Relaxed structures: CdNi on amorphous HfSiO4

The learned potential PET-MAD made the oxide and the electrode by melting and quenching. DFT then relaxed the atoms toward forces of 0.1 eV/Å.

A periodic stack of oxide and electrode (Cd38Hf19Ni37O76Si19), relaxed in r2SCAN:
189
Lattice="10.5 0 0 0 10.5 0 0 0 27.5839" pbc="T T T"
O 1.507 1.384 0.028
Si 0.108 2.079 0.507
O 2.481 9.543 0.486
O 7.629 7.736 0.583
Hf 9.667 8.734 0.875
O 5.534 9.551 0.868
O 0.094 7.047 1.207
O 6.213 5.319 1.389
O 4.232 7.07 1.412
Hf 6.23 1.167 1.539
Si 6.816 8.805 1.515
O 7.865 10.073 1.593
O 4.042 1.186 1.777
O 3.606 4.461 1.797
Si 4.679 5.653 2.003
Hf 2.047 0.229 2.083
O 0.21 1.926 2.1
O 9.077 5.065 2.128
O 0.081 9.918 2.188
O 5.75 2.887 2.548
Si 9.984 6.338 2.53
O 7.98 2.04 2.634
Hf 7.452 4.067 2.643
Hf 3.834 2.819 2.924
O 9.032 7.647 2.952
O 6.562 8.288 3.026
O 2.649 9.303 3.265
Hf 9.36 0.778 3.379
O 4.861 5.712 3.617
O 2.269 1.524 3.71
O 0.496 6.077 3.733
Si 7.911 8.286 3.979
O 8.376 9.773 4.298
O 7.371 4.76 4.414
O 4.291 2.362 4.834
Si 2.937 8.926 4.813
O 4.208 7.913 4.956
O 9.946 1.441 5.101
Si 4.381 6.304 5.056
Si 3.039 1.411 5.206
O 7.718 7.282 5.21
O 2.997 5.597 5.497
O 1.675 8.154 5.491
O 3.319 10.344 5.535
Si 7.163 5.809 5.636
Hf 1.146 6.234 5.576
O 0.013 4.279 5.837
O 5.609 5.939 6.053
O 2.117 2.053 6.338
Hf 0.241 2.355 6.669
O 8.035 5.266 6.862
Si 9.59 4.901 7.096
O 10.442 6.278 7.26
O 9.592 3.569 8.007
Cd 5.957 8.801 8.36
Cd 2.444 8.588 8.485
Cd 2.645 4.526 9.045
Ni 0.426 2.899 9.294
Cd 3.743 0.618 9.424
Cd 8.474 8.508 9.547
Cd 0.768 0.389 9.596
Cd 0.416 6.757 9.645
Cd 5.422 6.063 10.027
Ni 4.268 8.615 10.207
Ni 2.867 6.724 10.467
Ni 2.359 2.508 10.566
Cd 8.651 3.316 10.696
Cd 4.945 2.785 10.936
Ni 0.859 4.523 11.019
Ni 1.6 8.685 11.01
Cd 5.972 10.364 11.2
Cd 8.829 0.345 11.31
Ni 0.311 2.233 11.674
Cd 9.056 5.894 11.655
Ni 9.916 8.411 11.753
Ni 6.635 4.642 11.888
Ni 4.647 7.361 12.136
Ni 7.05 2.139 12.325
Cd 3.277 4.884 12.266
Ni 1.152 6.633 12.269
Ni 0.694 0.054 12.367
Cd 7.323 7.988 12.448
Cd 3.323 9.811 12.431
Cd 2.6 2.065 13.198
Ni 7.269 0.018 13.518
Ni 5.098 0.976 13.464
Ni 9.218 1.666 13.528
Ni 5.325 3.436 13.509
Ni 1.157 8.609 13.513
Cd 0.46 4.09 13.584
Ni 9.4 9.562 13.81
Ni 5.367 8.939 13.857
Cd 8.117 4.223 14.052
Cd 5.847 6.123 14.188
Cd 3.184 7.12 14.306
Cd 9.62 7.003 14.364
Ni 6.955 2.061 14.691
Ni 3.63 4.327 14.863
Cd 0.645 0.437 15.135
Ni 7.446 8.665 15.118
Cd 3.317 9.809 15.415
Ni 5.964 0.041 15.582
Ni 8.437 0.422 15.607
Ni 9.736 2.654 15.619
Ni 1.689 2.873 15.639
Cd 4.339 2.004 15.759
Ni 6.055 4.036 15.832
Ni 1.107 8.137 15.764
Cd 1.561 5.511 15.975
Ni 5.287 8.221 16.241
Ni 9.434 8.846 16.416
Ni 4.5 5.855 16.522
Cd 7.263 6.638 16.827
Ni 7.021 1.942 17.017
Ni 2.995 7.615 17.061
Ni 3.229 3.785 17.225
Cd 8.466 4.087 17.381
Ni 0.648 3.709 17.661
Cd 10.091 6.616 17.671
Cd 7.177 9.704 17.691
Cd 9.619 1.239 17.851
Cd 1.024 9.364 18.058
Cd 2.124 1.612 18.257
Cd 5.614 4.272 18.373
Ni 5.145 7.014 18.532
Cd 4.004 9.396 18.511
Cd 5.103 1.502 18.643
Cd 2.826 5.713 18.84
Cd 10.218 3.955 19.957
O 6.519 6.799 20.001
O 7.435 9.521 20.576
Si 7.148 7.958 20.912
O 4.944 0.53 20.995
O 3.043 6.415 21.449
O 5.966 4.375 21.535
Hf 5.044 6.225 21.535
O 8.468 7.376 21.689
O 2.414 0.014 21.899
Si 3.778 0.837 22.039
O 8.661 3.725 21.959
O 0.504 6.987 22.043
O 5.88 8.124 21.974
O 10.135 9.49 22.087
Hf 6.498 10.354 22.131
O 7.136 1.779 22.276
Si 7.044 3.468 22.257
O 3.5 2.377 22.431
O 1.453 4.545 22.432
Si 1.814 6.115 22.437
Si 9.78 7.952 22.398
O 0.454 1.94 22.926
Hf 0.934 10.464 23.164
O 4.6 0.129 23.387
O 4.834 6.049 23.51
Hf 9.165 2.612 23.551
Hf 2.109 3.123 23.619
O 7.453 9.488 23.722
O 7.144 3.66 23.905
O 2.117 6.515 24.003
O 9.608 7.981 24.089
O 1.597 9.158 24.545
O 2.538 1.171 24.694
Si 8.169 8.551 24.798
Si 4.12 0.657 24.869
O 10.16 3.695 24.869
O 2.97 4.142 25.018
O 10.479 0.565 25.146
O 8.161 1.673 25.192
Hf 3.952 5.854 25.185
O 5.087 1.837 25.277
O 7.634 7.189 25.416
Hf 0.96 7.381 25.46
Hf 6.533 3.052 25.768
Si 9.087 0.594 25.97
O 3.87 10.004 25.985
O 5.53 4.747 26.135
O 8.439 9.595 26.08
O 10.345 5.924 26.187
Si 9.767 4.441 26.274
Hf 1.756 10.345 26.285
O 2.686 7.18 26.416
O 5.227 7.224 26.388
O 8.132 4.491 26.523
O 0.336 8.88 26.819
Hf 6.846 6.17 26.902
O 9.441 1.058 27.487
O 10.396 3.55 27.486
Hf 4.015 8.346 27.535
O 6.635 2.092 27.564

A periodic stack of oxide and electrode (Cd38Hf19Ni37O76Si19), relaxed in r2SCAN:
189
Lattice="10.5 0 0 0 10.5 0 0 0 27.3344" pbc="T T T"
Hf 10.262 4.585 0.055
O 5.492 0.696 0.348
O 9.222 0.907 0.389
O 1.729 4.293 0.351
O 2.904 10.27 0.379
O 4.191 5.16 0.542
O 2.064 7.392 0.494
O 3.718 2.512 0.911
O 7.878 8.688 0.945
Hf 6.069 9.314 0.937
Si 3.132 4.067 1.067
Hf 1.533 9.226 1.244
Hf 8.957 7.195 1.564
Si 9.962 1.41 1.729
O 10.199 2.998 1.661
O 6.314 3.66 1.887
Hf 5.41 1.976 1.998
O 9.996 5.408 2.045
O 0.818 0.588 2.092
O 7.337 6.171 2.136
O 6.689 0.385 2.521
O 5.065 8.594 2.494
O 10.377 8.342 2.631
O 3.068 4.222 2.672
Si 6.847 4.841 2.897
O 9.07 1.254 3.083
O 2.743 9.681 3.165
Hf 10.01 4.08 3.528
Si 7.846 0.333 3.655
O 8.077 4.132 3.667
Si 4.092 8.872 3.7
O 4.693 1.916 3.837
O 8.33 9.306 3.933
O 5.668 5.191 3.974
Hf 1.666 0.64 4.136
O 1.413 2.711 4.101
Si 2.361 4.092 4.092
Si 9.864 8.775 4.145
O 1.218 5.233 4.248
O 3.546 7.565 4.492
O 0.212 10.022 4.707
O 4.812 9.804 4.847
O 7.378 1.06 5.011
O 9.896 7.478 5.091
O 3.498 4.159 5.223
Si 5.008 4.807 5.397
Hf 5.663 1.777 5.541
O 9.828 4.422 5.623
O 2.622 0.285 5.807
O 5.864 3.639 6.114
Hf 0.299 6.07 6.107
Si 3.571 7.181 6.086
O 4.805 6.142 6.3
Si 3.982 10.045 6.267
O 2.171 6.548 6.51
O 3.82 8.575 6.922
O 4.902 0.643 7.002
Cd 9.059 3.255 7.364
Cd 9.364 0.031 8.086
Cd 0.99 8.719 8.75
Cd 6.799 0.931 9.188
Cd 10.073 6.326 9.219
Cd 0.642 3.653 9.485
Ni 9.032 2.139 9.552
Cd 3.103 2.493 9.832
Cd 4.343 10.174 9.823
Cd 3.103 6.764 9.861
Cd 8.056 8.522 10.096
Cd 0.832 0.691 10.284
Cd 4.976 4.593 10.359
Cd 8.095 4.59 10.608
Ni 2.347 8.944 10.914
Ni 8.906 0.264 11.141
Ni 5.162 1.932 11.15
Ni 7.428 2.218 11.33
Ni 2.432 4.665 11.283
Ni 0.019 8.815 11.451
Ni 0.022 4.781 11.693
Ni 9.289 6.791 11.698
Ni 6.631 10.37 11.664
Ni 9.776 2.472 11.771
Ni 1.322 6.836 11.872
Cd 3.087 0.682 12.309
Cd 4.64 8.786 12.275
Ni 1.5 2.771 12.37
Ni 6.213 3.89 12.446
Cd 6.775 6.764 12.424
Ni 8.431 8.941 12.691
Cd 3.705 6.208 12.998
Cd 0.322 0.244 13.18
Ni 2.157 8.827 13.299
Ni 5.513 1.2 13.386
Cd 8.154 1.22 13.517
Cd 3.879 3.342 13.456
Cd 8.546 4.414 13.636
Cd 1.175 4.995 13.946
Cd 10.418 7.723 13.972
Ni 6.558 9.499 13.985
Ni 10.426 2.649 14.209
Ni 5.808 5.362 14.434
Ni 5.167 7.671 14.621
Ni 2.132 1.515 14.656
Ni 6.341 3.031 14.689
Cd 3.997 10.012 14.977
Cd 7.836 7.134 15.155
Cd 2.591 7.364 15.535
Ni 1.258 9.707 15.543
Cd 8.898 9.845 15.541
Ni 6.533 0.799 15.563
Ni 4.385 2.039 15.723
Ni 8.432 2.398 15.772
Ni 10.043 4.278 15.993
Ni 7.45 4.614 16.092
Cd 2.266 3.656 16.247
Ni 4.96 4.308 16.336
Ni 6.319 9.082 16.373
Cd 0.23 1.476 16.59
Ni 5.667 6.62 16.627
Ni 10.258 7.754 16.551
Ni 2.713 0.709 16.952
Ni 6.418 2.62 17.115
Ni 5.067 0.457 17.346
Ni 8.822 5.955 17.345
Cd 0.812 5.776 17.896
Cd 4.317 8.606 17.991
Cd 7.581 0.546 18.11
Cd 1.316 9.204 18.105
Cd 8.827 3.344 18.168
Cd 3.66 5.751 18.165
Cd 8.125 8.228 18.2
Cd 4.126 2.596 18.427
Cd 6.502 5.041 18.535
O 0.594 1.282 20.472
O 1.325 9.135 20.58
O 0.048 3.942 20.865
O 5.126 3.107 21.144
O 8.068 4.946 21.249
O 10.247 6.576 21.183
Si 0.749 10.437 21.349
Si 0.784 2.615 21.436
O 2.42 2.818 21.5
Si 9.631 5.124 21.578
O 9.859 9.67 21.901
Si 3.929 2.5 22.043
Hf 6.297 4.494 22.037
Hf 0.871 7.851 22.16
O 4.119 0.917 22.318
O 5.083 5.96 22.404
O 2.893 8.318 22.58
O 1.598 0.12 22.761
O 0.026 2.107 22.783
O 1.737 6.108 23.091
O 9.866 5.004 23.197
O 4.196 3.324 23.448
Hf 3.708 6.754 23.54
Hf 3.532 10.033 23.55
O 7.335 0.258 23.571
Hf 8.941 9.563 23.633
O 7.034 4.139 23.804
O 7.724 8.004 23.787
O 1.562 3.658 23.946
Si 0.794 5.04 23.953
O 0.049 8.204 24.062
O 5.012 8.352 24.104
Hf 1.059 1.771 24.471
Si 6.475 8.024 24.817
Si 6.649 0.404 25.014
O 9.806 0.368 25.012
O 5.036 0.586 24.967
Si 3.908 3.687 25.006
O 2.48 0.298 25.061
O 3.728 5.318 25.093
O 2.632 7.612 25.271
O 0.566 5.533 25.483
O 6.373 6.563 25.536
O 2.834 2.661 25.677
Hf 6.83 4.591 25.658
O 6.853 9.396 25.743
O 7.572 1.499 25.834
O 5.253 3.377 25.888
Hf 0.701 7.63 25.949
O 10.304 2.556 25.989
Si 9.175 1.371 26.169
Hf 3.776 1.08 26.6
O 8.378 4.24 26.753
Hf 3.682 6.776 26.853
O 4.947 8.164 27.145
O 0.315 9.196 27.071
O 9.772 6.654 27.184

A periodic stack of oxide and electrode (Cd38Hf19Ni37O76Si19), relaxed in r2SCAN:
189
Lattice="10.5 0 0 0 10.5 0 0 0 26.9318" pbc="T T T"
Hf 7.952 3.219 0.025
O 5.387 9.865 0.074
Hf 1.012 2.459 0.343
O 9.58 2.28 0.483
O 3.078 5.764 0.469
Si 1.687 9.256 0.688
Hf 9.834 6.64 0.885
O 7.823 10.067 1.043
O 0.825 7.99 1.132
O 0.928 0.142 1.312
O 3.183 9.343 1.332
O 5.088 7.531 1.371
Si 4.793 9.13 1.393
O 8.361 7.438 1.735
O 1.941 2.859 2.038
O 7.333 3.289 2.065
O 10.394 5.203 2.15
Hf 4.055 6.09 2.094
O 4.471 3.893 2.268
O 5.644 9.649 2.67
Hf 7.823 9.036 2.807
Si 0.3 0.134 2.923
Si 3.242 2.863 2.934
Si 6.027 3.834 2.878
O 4.033 1.498 3.089
O 9.712 9.484 3.148
O 10.074 1.547 3.244
O 6.085 5.456 3.16
O 2.849 6.835 3.407
Si 10.146 5.365 3.729
Hf 8.313 2.17 3.895
O 1.598 10.399 3.854
O 7.401 0.437 3.988
O 8.554 5.238 4.023
O 6.144 2.891 4.169
O 0.277 6.785 4.207
Hf 5.315 0.56 4.26
O 2.924 3.583 4.348
O 7.237 7.616 4.258
Si 7.16 6.038 4.393
O 0.357 4.188 4.605
Si 1.826 6.997 4.669
O 4.024 9.694 4.772
Si 2.467 9.889 5.137
Si 1.799 4.19 5.383
O 1.923 8.375 5.492
O 8.254 2.651 5.736
O 6.62 5.269 5.708
O 2.174 5.754 5.67
O 5.219 1.449 6.108
O 2.384 0.454 6.335
Hf 6.366 3.304 6.47
O 1.792 3.299 6.708
O 4.46 3.776 6.826
Hf 3.399 2.072 7.033
Cd 7.325 9.882 7.686
Cd 9.323 3.922 7.757
Cd 9.358 7.335 7.877
Cd 6.157 5.981 7.967
Cd 1.858 7.035 8.206
Cd 4.628 8.487 8.354
Ni 4.729 3.871 8.813
Ni 2.274 4.33 8.87
Ni 7.118 3.752 9.046
Ni 7.165 7.885 9.183
Cd 5.966 1.478 9.331
Ni 0.034 5.462 9.282
Cd 8.881 1.428 9.397
Cd 1.137 10.108 9.416
Ni 3.952 6.162 9.469
Ni 9.134 9.348 9.542
Ni 8.236 5.794 9.737
Cd 3 1.912 9.874
Ni 0.251 7.747 10.266
Ni 2.827 8.202 10.463
Ni 7.082 9.827 10.56
Ni 8.891 3.764 10.666
Ni 5.891 5.531 10.696
Ni 1.842 5.917 10.655
Ni 5.431 7.89 10.81
Cd 0.856 3.405 10.893
Ni 3.686 4.205 10.933
Cd 4.454 10.224 10.928
Ni 6.061 3.245 11.286
Ni 7.75 7.422 11.405
Ni 9.989 5.874 11.614
Ni 3.82 6.415 11.845
Cd 9.442 9.25 12.131
Ni 6.408 0.986 12.16
Cd 8.926 1.72 12.256
Cd 1.978 10.408 12.345
Cd 7.664 4.985 12.62
Cd 3.972 2.154 12.675
Cd 1.476 7.62 12.704
Ni 6.434 9.119 12.706
Ni 5.842 6.832 12.931
Ni 4.086 8.564 12.856
Ni 4.905 4.601 12.998
Ni 10 3.958 13.12
Cd 2.102 4.828 13.098
Cd 1.288 2.125 13.961
Ni 10.114 6.238 14.007
Ni 5.07 0.103 14.082
Cd 6.448 2.688 14.224
Ni 3.793 6.59 14.242
Cd 7.934 7.515 14.318
Cd 7.82 10.496 14.41
Ni 5.47 8.265 14.909
Cd 0.017 8.765 15.076
Ni 8.556 4.739 15.17
Cd 2.947 9.089 15.164
Cd 9.275 2.271 15.257
Ni 0.535 4.485 15.254
Cd 5.905 5.363 15.277
Ni 1.651 6.576 15.309
Ni 3.087 4.525 15.46
Cd 3.729 1.664 15.7
Ni 1.603 2.85 16.527
Cd 5.83 10.252 16.61
Cd 9.829 6.539 16.802
Cd 0.917 0.385 16.854
Cd 3.802 6.701 16.918
Ni 9.872 3.887 17.213
Ni 1.575 5.125 17.444
Cd 6.632 7.465 17.397
Cd 8.736 9.502 17.473
Cd 7.415 4.591 17.67
Cd 3.812 3.754 17.906
Cd 8.7 1.795 18.247
O 1.091 6.563 18.685
Cd 0.96 2.882 18.955
Si 0.709 6.771 20.19
O 0.063 8.22 20.484
O 3.416 0.494 20.82
O 10.211 5.569 20.826
O 6.114 9.97 20.811
O 8.777 9.94 21.134
O 0.823 0.114 21.251
O 1.645 2.655 21.273
O 1.902 6.523 21.325
O 4.138 8.391 21.294
Si 4.554 9.937 21.378
O 7.559 7.598 21.527
Si 7.394 9.22 21.527
Si 10.274 9.413 21.536
Si 2.072 1.092 21.553
O 6.86 4.708 21.694
Hf 8.394 5.78 21.918
Hf 1.289 4.606 22.13
O 3.378 4.901 22.224
Hf 3.485 7.087 22.636
O 9.528 4.01 22.798
Hf 5.192 4.371 22.813
O 7.907 1.685 22.852
O 4.679 10.412 22.934
O 5.455 2.498 22.965
O 10.279 8.834 23.057
O 7.095 9.464 23.147
O 2.314 1.034 23.214
O 5.299 6.419 23.309
O 2.452 8.765 23.375
Si 9.016 2.595 23.486
O 0.318 6.008 23.47
O 10.338 1.695 23.668
Hf 6.307 0.917 23.764
O 1.707 3.559 23.913
O 8.056 6.183 23.921
Si 1.344 1.982 24.149
Hf 6.61 7.787 24.183
Hf 0.895 7.821 24.373
O 2.561 6.493 24.484
Hf 3.471 9.975 24.646
O 4.826 8.59 24.695
O 4.463 4.125 24.825
O 8.552 3.27 24.928
Hf 9.572 5.172 24.909
O 4.526 1.285 25.128
O 7.204 0.62 25.558
O 1.521 1.4 25.626
Hf 2.647 4.882 25.711
Si 4.587 2.771 25.825
O 10.213 6.949 25.783
O 7.335 8.471 25.857
O 1.885 9.195 25.954
O 0.753 4.266 26.215
O 5.981 2.971 26.591
O 3.211 3.063 26.636
Si 7.007 9.894 26.615
O 8.611 5.098 26.773

A periodic stack of oxide and electrode (Cd38Hf19Ni37O76Si19), relaxed in r2SCAN:
189
Lattice="10.5 0 0 0 10.5 0 0 0 26.992" pbc="T T T"
Hf 3.955 4.61 0.009
O 9.393 1.306 0.115
Hf 4.841 1.156 0.183
O 9.912 5.722 0.329
Si 0.473 1.182 0.422
O 3.881 9.534 0.398
O 0.873 10.101 0.525
O 6.717 1.479 0.615
Si 8.202 1.992 0.975
O 8.399 3.564 1.034
O 7.448 6.736 0.96
O 2.046 4.204 1.085
Hf 1.05 5.966 1.235
O 10.099 7.977 1.358
O 2.021 8.027 1.706
O 3.731 1.482 1.759
Si 3.561 8.741 1.804
Si 0.683 9.087 1.77
O 0.809 1.855 1.89
Hf 8.584 5.29 2.013
O 4.299 4.47 2.058
O 4.682 7.655 2.114
O 8.507 1.268 2.48
Hf 2.737 2.905 2.502
O 6.964 9.415 2.692
O 10.483 5.315 2.892
O 3.296 9.735 3.028
O 0.34 9.894 3.093
Si 7.38 0.325 3.297
O 7.649 4.281 3.444
O 8.135 6.895 3.521
Hf 6.097 7.732 3.553
O 6.17 1.236 3.746
Si 4.249 4.818 3.694
Hf 10.377 1.242 3.784
O 2.575 5.085 3.848
O 1.513 2.618 4.146
O 4.288 3.268 4.244
O 5.273 5.934 4.157
O 8.473 0.084 4.561
Si 3.611 9.62 4.634
O 9.614 3.125 4.71
Hf 0.814 4.476 4.75
O 4.997 8.807 4.76
Si 8.184 3.981 4.915
Si 8.764 7.039 5.022
O 3.709 0.663 5.154
O 10.232 7.611 5.353
O 2.387 8.871 5.381
O 0.738 0.595 5.471
Hf 5.568 1.907 5.547
O 8.845 5.431 5.532
O 7.622 8.197 5.54
O 7.09 3.224 5.807
Si 7.907 9.826 5.963
Hf 2.4 1.981 6.19
Hf 0.655 9.232 6.267
O 6.624 0.208 6.386
O 1.561 3.847 6.423
O 4.164 2.423 6.906
O 9.219 9.776 6.876
Cd 3.126 8.73 8.45
Cd 1.518 0.639 8.665
Cd 2.37 4.393 8.697
Cd 5.615 10.098 8.734
Cd 9.349 9.703 9.231
Cd 7.448 7.046 9.299
Cd 6.563 3.958 9.386
Cd 4.562 6.256 9.354
Ni 1.848 6.801 9.596
Cd 4.142 2.099 9.693
Cd 9.178 2.418 9.741
Ni 9.919 7.234 10.036
Ni 1.12 8.995 10.232
Ni 6.582 1.506 10.524
Ni 1.596 2.466 10.496
Cd 0.29 4.834 10.512
Ni 7.276 9.724 10.639
Ni 2.747 0.242 10.982
Ni 0.265 0.604 11.096
Ni 5.036 10.001 11.363
Cd 3.308 7.958 11.515
Ni 6.533 7.796 11.64
Ni 8.578 0.892 11.721
Ni 0.892 7.13 11.859
Cd 8.497 5.852 11.96
Cd 2.749 4.012 12.249
Cd 9.187 8.677 12.16
Cd 7.245 3.114 12.496
Cd 5.21 5.673 12.518
Ni 1.254 9.496 12.537
Cd 4.682 1.826 12.618
Cd 10.28 2.932 12.702
Ni 1.791 1.384 12.864
Ni 3.44 10.119 13.204
Ni 0.657 5.325 13.256
Cd 6.865 10.19 13.291
Ni 5.026 8.306 13.355
Ni 2.89 6.126 13.888
Ni 7.093 7.132 13.874
Cd 9.719 0.258 14.081
Cd 0.674 7.771 14.446
Ni 6.788 4.741 14.523
Ni 4.382 4.046 14.575
Ni 1.976 4.001 14.74
Ni 1.697 10.348 14.737
Ni 3.141 1.879 14.764
Ni 6.128 2.342 14.845
Cd 9.148 5.789 14.793
Ni 4.892 0.202 14.998
Ni 5.096 6.431 15.051
Cd 8.663 2.766 15.158
Cd 3.335 8.44 15.297
Ni 8.602 8.534 15.304
Ni 0.802 2 15.419
Ni 6.172 8.678 15.417
Ni 7.37 0.24 15.787
Ni 7.107 6.555 16.332
Ni 4.639 2.079 16.567
Ni 5.765 4.349 16.615
Cd 3.238 5.563 16.64
Cd 0.473 4.515 16.744
Ni 2.687 0.525 16.786
Cd 0.125 9.921 16.787
Ni 2.501 2.928 16.933
Ni 4.967 7.679 17.189
Cd 9.782 7.108 17.308
Cd 7.023 2.094 17.576
Cd 5.098 10.277 17.614
Cd 7.5 8.797 17.694
Cd 8.234 4.636 17.843
Cd 9.897 2.046 17.852
Cd 2.678 8.708 18.171
Cd 4.399 3.4 18.761
Cd 5.811 5.96 18.75
Cd 1.963 1.525 19.1
O 0.448 7.337 19.94
O 8.611 8.706 20.415
O 7.01 0.282 20.522
O 5.076 2.131 20.698
Si 10.083 8.351 20.924
O 0.964 4.892 21.237
Si 6.465 1.587 21.326
Si 1.02 6.467 21.259
O 6.133 8.411 21.348
Si 7.417 9.418 21.289
O 2.175 2.219 21.352
O 0.462 9.531 21.535
O 7.646 2.648 21.606
O 2.225 7.281 21.907
O 10.135 7.115 22.131
Hf 3.815 1.602 22.304
O 3.393 10.165 22.348
O 3.666 3.961 22.601
O 4.962 6.301 22.623
Hf 1.566 3.628 22.688
Si 6.052 7.495 22.695
O 5.9 1.143 22.835
O 7.968 9.719 22.773
O 7.503 6.848 22.866
Hf 1.91 9.093 22.855
Si 4.698 4.897 23.398
Hf 7.734 3.145 23.511
O 0.35 2.361 23.695
O 9.151 4.467 23.666
O 6.051 4.141 23.788
Hf 9.118 6.375 23.833
O 5.675 8.527 23.922
O 2.784 2.042 24.014
O 1.426 5.386 23.997
O 1.297 10.335 24.32
Hf 7.077 10.378 24.445
O 2.777 7.82 24.543
Si 1.359 1.428 24.562
O 7.855 1.635 24.719
O 3.912 5.36 24.816
Si 2.453 6.219 24.883
O 10.157 7.53 25.105
O 5.206 0.059 25.441
O 7.769 6.438 25.52
Hf 4.4 8.712 25.494
O 7.938 9.299 25.888
O 1.302 1.766 26.168
O 4.158 2.806 26.415
O 5.347 7.306 26.375
O 2.376 6.151 26.522
Si 6.577 6.279 26.631
Hf 8.988 7.809 26.616
O 5.921 4.857 26.834

A periodic stack of oxide and electrode (Cd38Hf19Ni37O76Si19), relaxed in r2SCAN:
189
Lattice="10.5 0 0 0 10.5 0 0 0 28.0947" pbc="T T T"
O 3.358 1.013 0.035
O 1.155 10.008 0.138
Hf 8.087 6.262 0.225
O 9.972 3.096 0.283
O 4.195 8.563 0.452
O 6.749 4.88 0.63
Si 5.45 3.983 0.934
O 4.042 4.904 1.028
O 9.13 0.246 1.219
Hf 0.651 6.878 1.485
O 2.772 6.854 1.696
O 7.3 7.541 1.747
Si 1.401 10.088 1.754
Hf 9.659 2.11 1.895
Hf 7.536 9.536 1.914
O 9.432 5.938 1.969
Si 4.33 9.143 2.039
O 5.679 10.08 2.036
O 2.926 9.94 2.216
O 1.458 4.814 2.255
Si 3.007 5.339 2.281
O 0.478 8.84 2.279
O 0.856 0.988 2.423
O 5.54 3.269 2.361
O 7.865 2.183 2.662
O 4.542 8.111 3.241
Si 6.785 3.145 3.412
O 7.391 4.643 3.641
Hf 7.671 6.615 3.637
O 0.994 6.889 3.609
O 8.534 8.835 3.587
O 10.34 3.019 3.653
O 3.71 5.06 3.675
Hf 0.179 5.059 3.966
Hf 10.338 8.366 4.348
Hf 1.156 1.625 4.436
O 2.977 2.07 4.404
O 1.185 10.005 4.627
O 6.249 2.414 4.737
O 9.339 6.461 4.734
O 6.478 7.186 5.038
O 1.598 4.671 5.234
Si 3.2 5.073 5.266
Hf 4.721 8.036 5.272
O 4.25 10.168 5.261
Hf 4.52 2.091 5.62
O 3.452 6.594 5.72
O 4.042 3.959 6.06
O 0.592 1.173 6.307
Si 0.983 10.093 6.324
O 10.402 8.873 6.355
Si 3.953 10.096 6.898
O 2.338 9.813 7.137
O 4.76 8.741 7.212
O 4.358 1.097 7.349
Cd 7.315 5.905 7.379
Cd 9.203 7.879 8.325
Cd 6.041 4.88 9.61
Cd 9.265 5.303 9.577
Cd 10.158 2.59 9.692
Cd 2.761 4.995 9.945
Cd 9.207 10.24 9.889
Cd 6.63 8.267 9.957
Cd 0.996 7.336 10.366
Cd 3.854 7.644 10.441
Cd 7.204 1.887 10.647
Cd 4.259 2.705 10.727
Cd 1.522 0.624 10.826
Ni 8.967 7.659 10.957
Cd 4.744 10.318 11.104
Ni 8.755 3.807 11.657
Ni 7.497 5.954 11.689
Ni 4.766 5.513 11.79
Ni 9.579 1.448 12.031
Cd 1.43 3.297 12.066
Ni 6.366 3.895 12.124
Ni 2.525 6.13 12.366
Cd 10.275 9.279 12.389
Cd 10.365 5.782 12.582
Cd 7.292 10.238 12.668
Ni 3.155 1.145 12.793
Cd 5.681 7.718 12.825
Ni 5.511 1.775 12.883
Cd 2.678 8.917 12.943
Ni 3.839 3.611 13.177
Ni 7.755 2.369 13.325
Ni 0.859 0.713 13.544
Ni 8.029 4.788 13.746
Cd 8.449 7.579 13.726
Ni 4.854 10.161 13.875
Ni 4.213 5.756 14.093
Cd 10.025 3.073 14.26
Ni 1.847 4.783 14.295
Ni 5.873 3.767 14.443
Ni 2.131 2.418 14.526
Ni 2.339 7.015 14.685
Cd 8.989 0.161 14.898
Ni 4.313 1.758 14.934
Ni 4.459 8.114 15.059
Ni 6.646 9.142 15.131
Ni 2.664 10.464 15.124
Cd 6.548 6.276 15.337
Cd 0.63 8.875 15.296
Cd 6.723 1.559 15.545
Cd 10.091 5.813 15.546
Ni 3.677 3.925 15.683
Ni 0.589 1.221 15.94
Ni 1.129 3.634 16.359
Ni 4.653 10.233 16.384
Ni 4.227 6.128 16.497
Ni 2.718 1.813 16.734
Ni 1.914 5.868 16.722
Ni 2.812 8.237 16.679
Cd 8.571 8.092 16.803
Cd 9.124 3.094 17.166
Cd 6.082 4.228 17.194
Ni 7.114 10.198 17.237
Ni 4.93 1.945 17.418
Ni 1.69 10.272 17.481
Cd 5.615 8.066 17.621
Cd 9.625 0.124 18.117
Ni 0.844 2.112 18.232
Cd 3.21 3.916 18.26
Cd 0.705 7.871 18.265
Ni 3.448 9.208 18.647
Ni 5.337 0.013 18.701
Cd 0.452 4.835 18.708
Cd 7.151 1.84 18.822
Cd 3.357 6.671 18.94
Cd 3.076 1.164 19.317
O 9.795 9.746 20.864
O 5.1 6.008 21.013
O 7.914 7.639 21.087
O 1.923 1.359 21.576
Hf 0.007 0.894 21.722
Si 9.182 8.475 21.662
O 3.76 3.235 21.996
O 7.684 4.566 21.967
Hf 6.791 6.297 22.035
O 10.376 7.436 21.998
O 9.355 2.441 22.056
Hf 3.753 5.181 22.148
O 2.029 6.043 22.235
Si 3.041 1.921 22.599
Si 8.953 3.869 22.68
O 10.226 4.852 22.662
Si 0.545 6.239 22.827
O 4.12 0.784 22.976
O 8.719 9.181 23.07
O 6.114 9.142 23.467
O 0.27 0.301 23.581
O 5.127 5.899 23.555
O 7.552 6.948 23.809
Si 7.538 8.541 23.942
O 2.271 2.329 23.984
Hf 5.383 0.262 24.317
O 6.784 1.603 24.254
O 8.504 3.649 24.28
O 0.624 6.583 24.417
O 3.283 4.619 24.453
Si 7.168 2.969 25.01
Si 4.793 5.141 24.959
Si 0.561 0.003 25.114
Si 2.28 3.47 25.104
O 5.865 3.939 25.077
O 0.783 3.888 25.434
O 7.752 9.092 25.484
O 2.128 10.493 25.489
O 0.007 9.036 25.742
O 4.526 1.129 25.964
O 10.162 0.927 26.182
O 5.246 9.28 26.175
O 4.528 5.894 26.345
Hf 0.488 7.087 26.268
O 7.804 2.784 26.473
O 2.964 3.146 26.536
Hf 9.647 3.546 26.502
O 2.447 8.002 26.559
Si 6.706 8.763 26.698
O 9.359 5.52 26.842
Hf 3.323 9.907 26.933
O 6.838 7.231 27.127
Si 4.026 2.106 27.159
Hf 9.658 9.914 27.489
O 5.214 2.93 27.848
O 1.472 6.088 27.78
Hf 3.436 6.76 27.765
O 7.506 9.604 27.879
O 9.838 7.833 28.009
